Relaxed crystal structures

KTl2BSe3 (P21/m), relaxed in r2SCAN:
{"group": "P2_1/m", "cell": {"a": 5.696, "b": 10.289, "c": 6.92, "beta": 97}, "sites": [["K", "2e", 0.2831, 0.25, 0.4644], ["Tl", "4f", 0.7607, 0.0438, 0.1512], ["B", "2e", 0.8926, 0.25, 0.7662], ["Se", "2e", 0.168, 0.25, 0.9687], ["Se", "4f", 0.7634, 0.0851, 0.663]]}
